Relaxed structures from a DFT study of interstitial H near the interface of Si3N4 on Si(001)

They can include metastable forms and reference structures, such as a clean host or a free molecule. Learned potentials proposed many of the starting structures, and made any amorphous part.

A periodic cell (H19N72Si163, charge +1), relaxed in r2SCAN:
254
Lattice="11.5491 0 0 0 11.5491 0 0.5542 0.4135 28.1478" pbc="T T T"
N 6.871 3.528 0.026
Si 6.57 8.95 0.034
N 11.413 5.028 0.09
N 6.568 10.638 0.12
H 0.107 5.999 0.25
N 4.046 3.933 0.463
N 4.166 0.224 0.571
Si 9.727 0.459 0.785
Si 9.932 4.56 0.969
Si 9.726 8.47 0.965
Si 2.488 3.457 1.138
Si 5.649 3.796 1.206
Si 2.558 11.516 1.23
Si 2.822 7.721 1.317
Si 5.656 11.413 1.406
Si 5.217 7.834 1.536
Si 9.983 2.37 2.2
Si 2.131 5.66 2.332
Si 9.779 6.393 2.365
Si 5.893 5.808 2.497
Si 9.641 10.21 2.474
Si 6.003 1.916 2.569
Si 2.172 9.633 2.567
Si 2.275 1.802 2.697
Si 5.725 9.676 2.922
Si 8.055 2.161 3.701
Si 0.192 6.056 3.689
Si 0.21 2.149 3.778
Si 7.883 6.05 3.756
Si 0.108 9.885 3.756
Si 3.973 5.77 3.874
Si 7.836 9.851 3.94
Si 4.153 1.929 4.045
Si 3.848 9.735 4.21
Si 0.192 4.111 5.098
Si 7.951 4.074 5.091
Si 0.173 7.927 5.127
Si 0.172 0.225 5.182
Si 7.91 0.277 5.205
Si 7.869 7.887 5.223
Si 4.054 3.927 5.288
Si 3.959 7.698 5.302
Si 4.01 0.121 5.484
Si 6.042 4.012 6.522
Si 9.839 4.06 6.505
Si 9.82 7.861 6.543
Si 9.818 0.184 6.59
Si 2.07 4.031 6.552
Si 2.029 7.848 6.593
Si 5.945 7.838 6.573
Si 2.017 0.208 6.679
Si 6.028 0.202 6.656
Si 9.816 2.155 7.906
Si 2.059 5.94 7.942
Si 6.021 5.913 7.903
Si 9.83 5.951 7.925
Si 6.009 9.769 7.929
Si 9.814 9.771 7.938
Si 2.041 2.157 7.98
Si 5.985 2.151 7.97
Si 2.061 9.764 7.955
Si 4.057 5.9 9.204
Si 4.041 9.842 9.236
Si 4.01 2.165 9.284
Si 7.915 2.154 9.307
Si 11.687 2.156 9.341
Si 7.905 5.942 9.303
Si 11.724 5.923 9.338
Si 7.895 9.75 9.33
Si 11.719 9.76 9.348
Si 4.327 7.855 10.462
Si 4.026 0.203 10.597
Si 7.894 0.19 10.595
Si 11.707 0.185 10.622
Si 4.008 4.077 10.684
Si 7.885 4.066 10.71
Si 11.71 4.059 10.744
Si 7.876 7.822 10.719
Si 11.645 7.822 10.729
H 2.978 7.622 11.289
Si 2.099 0.222 11.94
Si 5.957 0.233 11.918
Si 5.921 4.081 12.041
Si 9.794 11.676 11.966
Si 2.106 4.085 12.09
Si 9.793 4.07 12.094
Si 5.963 7.83 12.134
Si 9.755 7.783 12.13
Si 1.808 7.835 12.352
Si 5.882 2.128 13.318
Si 9.802 2.059 13.269
Si 5.974 9.889 13.279
Si 2.149 2.109 13.357
Si 9.782 9.767 13.358
Si 2.065 9.92 13.373
Si 5.868 5.895 13.567
Si 9.782 5.908 13.604
Si 2.103 5.875 13.675
Si 7.852 2.018 14.533
Si 11.724 2.021 14.593
Si 4.055 10.02 14.59
Si 7.855 9.739 14.687
Si 11.68 9.783 14.739
Si 4.027 2.195 14.796
Si 7.795 5.842 14.934
Si 11.717 5.909 15.034
Si 4.024 5.926 15.141
Si 7.843 11.72 15.929
Si 4.117 8.22 15.989
Si 11.632 11.735 16.037
Si 4.011 0.284 16.136
Si 7.863 3.736 16.083
Si 11.707 3.771 16.114
Si 7.766 7.865 16.154
Si 11.83 7.979 16.265
Si 3.996 3.798 16.589
H 9.599 9.79 17.13
Si 9.669 0.675 17.299
Si 9.788 3.145 17.295
Si 9.731 8.304 17.32
Si 2.355 8.68 17.41
Si 6.028 11.7 17.398
Si 1.988 11.786 17.409
Si 5.908 8.529 17.477
Si 6.176 3.213 17.653
Si 1.809 3.306 17.743
N 6.073 10.132 18.188
N 2.106 10.246 18.263
N 6.285 1.548 18.457
N 1.63 1.638 18.485
N 2.768 7.429 18.55
N 5.655 7.37 18.741
H 6.386 6.667 18.816
N 9.809 3.996 18.873
N 6.656 4.334 18.944
N 1.342 4.527 18.94
H 11.584 7.176 18.907
H 6.797 10.096 18.918
N 4.022 5.094 19.433
Si 4.179 6.828 19.412
N 11.129 9.889 19.443
Si 9.924 11.153 19.417
Si 1.354 7.328 19.55
Si 9.819 8.714 19.626
Si 8.232 4.066 19.675
Si 11.337 4.248 19.761
Si 1.242 10.147 19.802
Si 0.786 1.365 20.059
N 8.745 10.076 20.132
N 10.672 0.872 20.229
Si 6.426 1.682 20.222
Si 5.375 4.298 20.191
Si 2.477 4.889 20.269
H 10.051 1.651 20.424
N 7.835 2.616 20.612
N 1.635 8.729 20.553
N 5.114 2.7 20.698
N 0.514 2.926 20.657
N 1.752 6.329 20.823
N 1.594 11.533 20.812
H 4.014 10.259 20.867
N 9.298 7.756 20.988
N 8.4 5.046 21.087
H 6.125 8.643 21.059
N 4.163 7.171 21.183
N 10.96 5.066 21.268
N 6.001 0.556 21.503
Si 2.587 7.725 21.535
H 6.53 5.79 21.604
Si 8.35 9.21 21.61
N 5.79 5.101 21.664
Si 9.604 6.147 21.685
N 6.625 9.21 21.742
N 3.103 4.37 21.813
N 3.996 10.392 21.881
Si 11.258 3.486 22.047
Si 8.309 3.585 21.996
Si 4.894 1.791 22.155
Si 4.295 5.702 22.215
Si 2.663 11.469 22.234
Si 5.707 10.567 22.294
N 3.179 1.572 22.36
N 9.794 2.772 22.378
H 11.605 8.774 22.503
Si 2.515 3.103 22.837
H 11.036 11.565 22.798
N 11.317 7.969 23.048
N 2.422 8.076 23.119
N 0.831 3.037 23.215
N 8.974 9.534 23.234
N 9.3 6.412 23.418
N 8.001 3.803 23.706
N 5.451 2.03 23.812
Si 9.829 8.078 23.833
N 2.109 10.834 23.808
N 10.903 11.518 23.808
N 8.232 0.938 23.852
Si 9.115 2.408 23.902
N 4.228 5.945 23.917
Si 1.114 7.425 23.934
N 6.061 10.82 24.001
N 1.366 5.782 24.086
H 4.447 7.918 24.243
Si 9.239 11.077 24.176
Si 2.68 9.243 24.322
Si 6.598 0.878 24.44
N 3.092 3.525 24.375
H 0.604 5.268 24.517
Si 8.399 5.322 24.477
Si 2.834 5.199 24.744
N 4.314 8.819 24.693
Si 11.993 2.738 24.839
Si 0.81 11.535 24.772
N 7.052 6.298 24.884
Si 5.505 5.637 25.018
N 10.286 2.506 25.071
Si 4.478 2.793 25.066
N 1.417 8.426 25.33
Si 5.569 9.767 25.286
N 1.304 1.481 25.531
N 10.109 8.391 25.556
N 5.25 4.135 25.79
N 11.955 4.08 25.899
N 8.823 10.835 25.854
N 9.123 4.883 26.009
N 11.899 10.708 26.144
N 6.588 1.006 26.184
Si 10.315 3.72 26.247
N 3.936 1.728 26.311
N 6.995 8.837 26.282
Si 11.675 9.03 26.262
Si 6.779 7.073 26.442
Si 8.832 9.222 26.352
N 2.823 5.335 26.485
N 4.762 10.575 26.524
N 5.203 6.517 26.57
Si 2.317 1.714 26.935
Si 5.048 0.631 26.996
H 4.044 10.036 26.99
Si 8.014 11.937 27.026
Si 4.451 5.06 27.067
Si 1.425 4.573 27.155
H 10.27 3.258 27.632
Si 8.592 5.083 27.676
N 7.799 6.582 27.691
Si 12.01 11.072 27.819
N 9.044 1.33 27.896
N 2.065 3.178 27.936
H 2.992 8.321 28.036
N 11.616 9.244 28.029
N 2.049 11.88 27.991
H 7.764 2.974 28.115
H 8.396 7.311 28.07
N 8.853 9 28.063

A periodic cell (H19N72Si163, net moment 1 μB), relaxed in r2SCAN:
254
Lattice="11.5491 0 0 0 11.5491 0 0.5542 0.4135 28.1478" pbc="T T T"
N 6.864 3.522 0.021
Si 6.569 8.941 0.036
N 11.406 5.019 0.089
N 6.563 10.629 0.115
H 0.111 5.983 0.27
N 4.042 3.923 0.463
N 4.162 0.211 0.566
Si 9.72 0.445 0.782
Si 9.926 4.547 0.973
Si 9.725 8.46 0.964
Si 2.484 3.448 1.142
Si 5.646 3.787 1.209
Si 2.554 11.506 1.229
Si 2.82 7.712 1.317
Si 5.651 11.402 1.405
Si 5.215 7.822 1.535
Si 9.974 2.345 2.195
Si 2.129 5.652 2.336
Si 9.772 6.383 2.365
Si 5.89 5.796 2.5
Si 9.638 10.196 2.476
Si 5.999 1.902 2.567
Si 2.168 9.622 2.567
Si 2.27 1.788 2.696
Si 5.721 9.664 2.921
Si 8.053 2.131 3.698
Si 0.184 6.04 3.689
Si 0.196 2.116 3.765
Si 7.879 6.035 3.761
Si 0.103 9.866 3.759
Si 3.97 5.756 3.877
Si 7.831 9.832 3.943
Si 4.15 1.911 4.043
Si 3.844 9.72 4.212
Si 7.953 4.045 5.077
Si 0.167 4.078 5.071
Si 0.17 7.91 5.135
Si 0.166 0.204 5.188
Si 7.897 0.252 5.217
Si 7.857 7.872 5.234
Si 4.05 3.908 5.285
Si 3.952 7.684 5.309
Si 4.007 0.106 5.488
Si 2.041 3.984 6.514
Si 6.05 3.982 6.507
Si 9.832 4.046 6.504
Si 9.813 7.85 6.55
Si 9.81 0.169 6.595
Si 2.026 7.835 6.606
Si 5.93 7.826 6.589
Si 2.014 0.182 6.685
Si 6.015 0.165 6.68
Si 9.814 2.143 7.908
Si 2.003 5.878 7.887
Si 6.029 5.875 7.88
Si 9.817 5.939 7.929
Si 9.806 9.76 7.949
Si 2.038 2.138 7.978
Si 5.981 2.131 7.971
Si 2.062 9.749 7.978
Si 5.976 9.735 7.978
Si 4.019 5.599 9.007
Si 4.009 2.145 9.285
Si 7.912 2.146 9.308
Si 11.687 2.146 9.343
Si 7.891 5.941 9.31
Si 11.714 5.926 9.338
Si 7.887 9.741 9.342
Si 4.018 9.831 9.301
Si 11.713 9.746 9.355
H 4.003 6.927 9.95
Si 4.019 0.206 10.604
Si 7.892 0.187 10.604
Si 11.714 0.179 10.629
Si 4.001 4.019 10.696
Si 7.884 4.062 10.711
Si 11.714 4.057 10.74
Si 7.869 7.821 10.736
Si 11.724 7.821 10.745
Si 4.003 8.184 10.961
Si 5.955 0.237 11.927
Si 2.1 0.221 11.962
Si 5.924 4.102 12.044
Si 9.797 11.679 11.97
Si 2.104 4.099 12.098
Si 9.797 4.076 12.093
Si 9.792 7.789 12.11
Si 2.058 7.88 12.199
Si 5.966 7.87 12.168
Si 5.885 2.142 13.317
Si 9.806 2.066 13.271
Si 5.999 9.913 13.318
Si 2.142 2.12 13.358
Si 9.795 9.768 13.359
Si 2.047 9.903 13.376
Si 2.138 5.942 13.618
Si 5.88 5.92 13.571
Si 9.801 5.925 13.596
Si 7.856 2.033 14.536
Si 11.724 2.035 14.602
Si 4.046 10.04 14.584
Si 7.881 9.765 14.708
Si 11.685 9.811 14.748
Si 4.026 2.205 14.793
Si 7.812 5.857 14.928
Si 11.757 5.938 14.998
Si 4.026 5.939 15.127
Si 7.861 11.742 15.944
Si 4.121 8.235 15.981
Si 11.627 11.75 16.047
Si 4.013 0.295 16.136
Si 7.871 3.755 16.083
Si 11.719 3.803 16.104
Si 7.773 7.879 16.156
Si 11.836 7.994 16.256
Si 3.999 3.814 16.579
H 9.604 9.8 17.156
Si 9.679 0.709 17.314
Si 9.8 3.171 17.291
Si 9.739 8.311 17.32
Si 2.359 8.69 17.403
Si 6.03 11.712 17.394
Si 1.992 11.798 17.408
Si 5.909 8.541 17.473
Si 6.177 3.229 17.647
Si 1.812 3.318 17.737
N 6.074 10.144 18.189
N 2.112 10.256 18.266
N 6.284 1.562 18.457
N 1.633 1.651 18.491
N 2.775 7.442 18.553
N 5.66 7.385 18.747
H 6.389 6.68 18.812
N 9.814 4.017 18.877
N 6.658 4.346 18.948
N 1.345 4.537 18.942
H 11.587 7.186 18.909
H 6.809 10.108 18.907
N 4.027 5.106 19.439
Si 4.185 6.839 19.412
N 11.134 9.899 19.45
Si 9.93 11.164 19.419
Si 1.359 7.338 19.547
Si 9.826 8.72 19.622
Si 8.235 4.077 19.673
Si 11.341 4.26 19.761
Si 1.248 10.156 19.798
Si 0.79 1.375 20.058
N 8.751 10.082 20.132
N 10.678 0.875 20.246
Si 6.428 1.692 20.216
Si 5.38 4.308 20.191
Si 2.48 4.899 20.267
H 10.057 1.658 20.423
N 7.837 2.624 20.611
N 1.638 8.739 20.556
N 5.117 2.711 20.701
N 0.514 2.935 20.657
N 1.754 6.338 20.823
N 1.599 11.541 20.812
H 4.013 10.261 20.866
N 9.303 7.762 20.99
H 6.136 8.662 21.037
N 8.401 5.053 21.09
N 4.166 7.177 21.188
N 10.962 5.074 21.274
N 6.003 0.562 21.5
Si 2.589 7.731 21.533
H 6.527 5.799 21.609
Si 8.355 9.214 21.605
N 5.791 5.107 21.67
Si 9.605 6.153 21.685
N 6.629 9.215 21.737
N 3.101 4.377 21.814
N 3.998 10.396 21.879
Si 11.259 3.492 22.046
Si 8.309 3.59 21.993
Si 4.896 1.796 22.153
Si 4.294 5.707 22.216
Si 2.664 11.474 22.231
Si 5.71 10.572 22.287
N 3.182 1.576 22.361
N 9.795 2.779 22.379
H 11.604 8.763 22.488
Si 2.515 3.107 22.834
H 11.033 11.57 22.794
N 11.317 7.968 23.049
N 2.422 8.076 23.119
N 0.831 3.038 23.214
N 8.973 9.534 23.233
N 9.298 6.413 23.42
N 7.999 3.803 23.706
N 5.451 2.03 23.812
Si 9.828 8.079 23.831
N 2.11 10.835 23.806
N 10.902 11.518 23.805
N 8.232 0.939 23.851
Si 9.114 2.409 23.899
N 4.226 5.944 23.92
Si 1.114 7.426 23.933
N 6.062 10.819 23.997
N 1.365 5.783 24.09
H 4.448 7.916 24.234
Si 9.239 11.076 24.174
Si 2.681 9.243 24.32
Si 6.598 0.877 24.438
N 3.091 3.525 24.374
H 0.603 5.269 24.522
Si 8.398 5.32 24.477
Si 2.832 5.198 24.746
N 4.315 8.816 24.688
Si 11.993 2.737 24.836
Si 0.808 11.533 24.769
N 7.049 6.293 24.884
Si 5.502 5.633 25.019
N 10.286 2.504 25.068
Si 4.475 2.79 25.066
N 1.418 8.426 25.329
Si 5.571 9.763 25.28
N 1.302 1.478 25.528
N 10.108 8.388 25.554
N 5.247 4.131 25.791
N 8.818 10.829 25.849
N 11.954 4.077 25.898
N 9.122 4.878 26.008
N 11.895 10.705 26.14
N 6.584 1.001 26.182
Si 10.314 3.716 26.246
N 3.933 1.722 26.309
N 6.993 8.832 26.276
Si 11.674 9.027 26.26
Si 8.829 9.217 26.35
Si 6.777 7.068 26.442
N 2.82 5.331 26.487
N 4.758 10.57 26.514
N 5.201 6.511 26.572
Si 2.314 1.707 26.934
Si 5.044 0.625 26.994
H 4.051 10.026 26.99
Si 8.008 11.929 27.023
Si 4.449 5.054 27.071
Si 1.423 4.567 27.157
H 10.271 3.249 27.629
Si 8.589 5.075 27.677
N 7.8 6.576 27.687
Si 12.005 11.066 27.818
N 9.042 1.321 27.888
N 2.063 3.171 27.933
H 2.992 8.311 28.034
N 11.614 9.238 28.025
N 2.045 11.872 27.987
H 7.758 2.968 28.11
H 8.396 7.305 28.07
N 8.851 8.994 28.059

A periodic cell (H19N72Si163, net moment 1 μB), relaxed in r2SCAN:
254
Lattice="11.5491 0 0 0 11.5491 0 0.5542 0.4135 28.1478" pbc="T T T"
N 6.854 3.532 0.023
Si 6.56 8.948 0.037
N 11.397 5.027 0.085
N 6.555 10.636 0.118
H 0.105 5.99 0.269
N 4.03 3.936 0.46
N 4.15 0.215 0.565
Si 9.71 0.458 0.791
Si 9.918 4.556 0.973
Si 9.714 8.469 0.967
Si 2.473 3.46 1.139
Si 5.632 3.799 1.206
Si 2.543 11.516 1.231
Si 2.804 7.725 1.318
Si 5.638 11.411 1.405
Si 5.2 7.833 1.534
Si 9.958 2.37 2.209
Si 2.115 5.664 2.336
Si 9.76 6.39 2.369
Si 5.873 5.809 2.498
Si 9.622 10.207 2.478
Si 5.974 1.916 2.56
Si 2.153 9.636 2.569
Si 2.258 1.804 2.696
Si 5.704 9.675 2.921
Si 8.012 2.164 3.697
Si 0.173 6.055 3.693
Si 0.192 2.147 3.778
Si 7.859 6.052 3.759
Si 0.088 9.884 3.761
Si 3.955 5.773 3.88
Si 7.811 9.851 3.943
Si 4.134 1.932 4.046
Si 3.829 9.734 4.213
Si 0.167 4.107 5.099
Si 7.899 4.071 5.09
Si 0.152 7.926 5.133
Si 0.149 0.227 5.185
Si 7.864 0.283 5.199
Si 7.834 7.887 5.23
Si 4.03 3.928 5.293
Si 3.937 7.7 5.312
Si 3.989 0.124 5.484
Si 9.795 4.04 6.478
Si 9.79 7.859 6.538
Si 9.775 0.199 6.566
Si 2.047 4.032 6.556
Si 6.002 4.03 6.552
Si 2.007 7.847 6.604
Si 5.915 7.838 6.597
Si 1.998 0.205 6.681
Si 5.995 0.188 6.676
Si 9.8 2.154 7.908
Si 9.761 5.923 7.886
Si 9.757 9.795 7.901
Si 5.967 2.148 7.975
Si 2.031 2.155 7.983
Si 2.038 5.935 7.952
Si 5.946 5.929 7.956
Si 2.055 9.767 7.963
Si 5.951 9.758 7.97
Si 4 2.154 9.293
Si 7.9 2.152 9.311
Si 11.68 2.159 9.347
Si 3.987 5.948 9.288
Si 7.869 5.946 9.306
Si 11.652 5.884 9.264
Si 7.867 9.743 9.332
Si 4 9.776 9.309
Si 11.661 9.806 9.274
Si 11.39 7.835 10.485
Si 4.018 0.186 10.596
Si 7.885 0.186 10.597
Si 11.71 0.181 10.626
Si 3.999 4.066 10.687
Si 7.875 4.067 10.712
Si 11.713 4.071 10.747
Si 4.065 7.841 10.693
Si 7.848 7.82 10.731
H 1.128 7.717 11.461
Si 5.952 0.222 11.925
Si 2.107 0.195 11.955
Si 9.793 11.674 11.963
Si 2.117 4.081 12.104
Si 5.917 4.084 12.05
Si 9.793 4.069 12.089
Si 5.927 7.828 12.112
Si 9.733 7.785 12.111
Si 2.484 7.818 12.404
Si 5.886 2.124 13.318
Si 9.81 2.058 13.269
Si 9.81 9.762 13.349
Si 5.987 9.872 13.283
Si 2.151 2.095 13.356
Si 2.117 9.891 13.392
Si 5.896 5.909 13.571
Si 9.824 5.913 13.59
Si 2.212 5.874 13.687
Si 7.859 2.016 14.533
Si 11.733 2.019 14.596
Si 4.087 10.047 14.62
Si 7.879 9.736 14.679
Si 11.716 9.77 14.72
Si 4.035 2.195 14.8
Si 7.833 5.841 14.923
Si 11.782 5.924 14.997
Si 4.077 5.894 15.178
Si 7.865 11.715 15.927
Si 4.141 8.218 15.986
Si 11.655 11.721 16.025
Si 7.882 3.738 16.081
Si 11.734 3.785 16.103
Si 7.784 7.863 16.15
Si 4.041 0.301 16.165
Si 11.854 7.976 16.256
Si 4.029 3.784 16.608
H 9.624 9.785 17.136
Si 9.697 0.676 17.289
Si 9.812 3.15 17.285
Si 9.752 8.297 17.312
Si 2.377 8.679 17.405
Si 6.056 11.698 17.407
Si 2.006 11.786 17.411
Si 5.924 8.527 17.48
Si 6.196 3.202 17.655
Si 1.826 3.301 17.741
N 6.098 10.128 18.196
N 2.122 10.244 18.268
N 6.326 1.54 18.47
N 1.632 1.635 18.49
N 2.786 7.431 18.556
H 6.4 6.662 18.818
N 5.676 7.373 18.756
N 9.822 3.996 18.874
N 6.67 4.332 18.948
N 1.354 4.522 18.943
H 11.599 7.175 18.904
H 6.832 10.09 18.915
N 4.037 5.097 19.439
Si 4.196 6.83 19.415
N 11.139 9.887 19.447
Si 9.935 11.152 19.407
Si 1.368 7.328 19.546
Si 9.83 8.71 19.617
Si 8.245 4.065 19.675
Si 11.347 4.247 19.76
Si 1.252 10.145 19.798
Si 0.788 1.363 20.057
N 8.754 10.073 20.123
N 10.674 0.865 20.238
Si 6.442 1.68 20.225
Si 5.389 4.296 20.189
Si 2.488 4.89 20.265
H 10.053 1.648 20.415
N 7.845 2.619 20.621
N 1.643 8.728 20.555
N 5.124 2.699 20.697
N 0.515 2.922 20.658
N 1.761 6.328 20.822
N 1.598 11.531 20.814
H 4.014 10.253 20.869
N 9.307 7.757 20.988
H 6.139 8.66 21.035
N 8.408 5.049 21.088
N 4.171 7.169 21.191
N 10.967 5.067 21.269
N 6.008 0.556 21.508
Si 2.592 7.722 21.535
H 6.534 5.788 21.608
Si 8.358 9.211 21.601
N 5.797 5.096 21.669
Si 9.611 6.149 21.684
N 6.632 9.212 21.736
N 3.107 4.367 21.812
N 4 10.392 21.882
Si 11.261 3.486 22.045
Si 8.312 3.59 21.998
Si 4.897 1.791 22.153
Si 4.3 5.698 22.214
Si 2.664 11.469 22.231
Si 5.712 10.566 22.291
N 3.183 1.571 22.36
N 9.797 2.779 22.386
H 11.602 8.765 22.49
Si 2.516 3.102 22.834
H 11.031 11.568 22.796
N 11.316 7.97 23.049
N 2.42 8.076 23.12
N 0.832 3.035 23.215
N 8.973 9.535 23.231
N 9.299 6.412 23.419
N 7.998 3.804 23.708
N 5.449 2.03 23.813
Si 9.826 8.08 23.831
N 2.108 10.834 23.808
N 10.9 11.519 23.806
N 8.23 0.94 23.853
Si 9.113 2.409 23.904
N 4.226 5.942 23.916
Si 1.112 7.426 23.934
N 6.061 10.817 24
N 1.364 5.783 24.083
H 4.446 7.917 24.235
Si 9.236 11.077 24.175
Si 2.678 9.243 24.321
Si 6.595 0.877 24.439
N 3.089 3.524 24.373
H 0.601 5.268 24.513
Si 8.398 5.322 24.478
Si 2.83 5.199 24.741
N 4.312 8.816 24.69
Si 11.989 2.739 24.837
Si 0.807 11.535 24.77
N 7.048 6.296 24.884
Si 5.501 5.635 25.018
N 10.283 2.503 25.074
Si 4.473 2.792 25.066
N 1.412 8.428 25.33
Si 5.566 9.764 25.284
N 1.299 1.481 25.528
N 10.103 8.392 25.555
N 5.243 4.134 25.792
N 11.949 4.083 25.894
N 8.816 10.834 25.853
N 9.118 4.879 26.011
N 11.892 10.71 26.143
N 6.579 1.004 26.183
Si 10.31 3.718 26.249
N 3.928 1.727 26.31
N 6.988 8.836 26.277
Si 11.669 9.032 26.262
Si 6.773 7.073 26.441
Si 8.824 9.222 26.352
N 2.814 5.338 26.481
N 4.751 10.573 26.515
N 5.197 6.516 26.568
Si 2.309 1.714 26.934
Si 5.037 0.627 26.994
H 4.044 10.03 26.991
Si 8.003 11.935 27.026
Si 4.441 5.062 27.067
Si 1.416 4.575 27.152
H 10.274 3.254 27.633
Si 8.582 5.08 27.678
N 7.794 6.582 27.688
Si 11.997 11.075 27.82
N 9.033 1.331 27.893
N 2.055 3.18 27.93
H 2.975 8.324 28.036
N 11.604 9.247 28.028
N 2.035 11.882 27.989
H 7.745 2.976 28.113
H 8.389 7.311 28.071
N 8.842 9 28.061
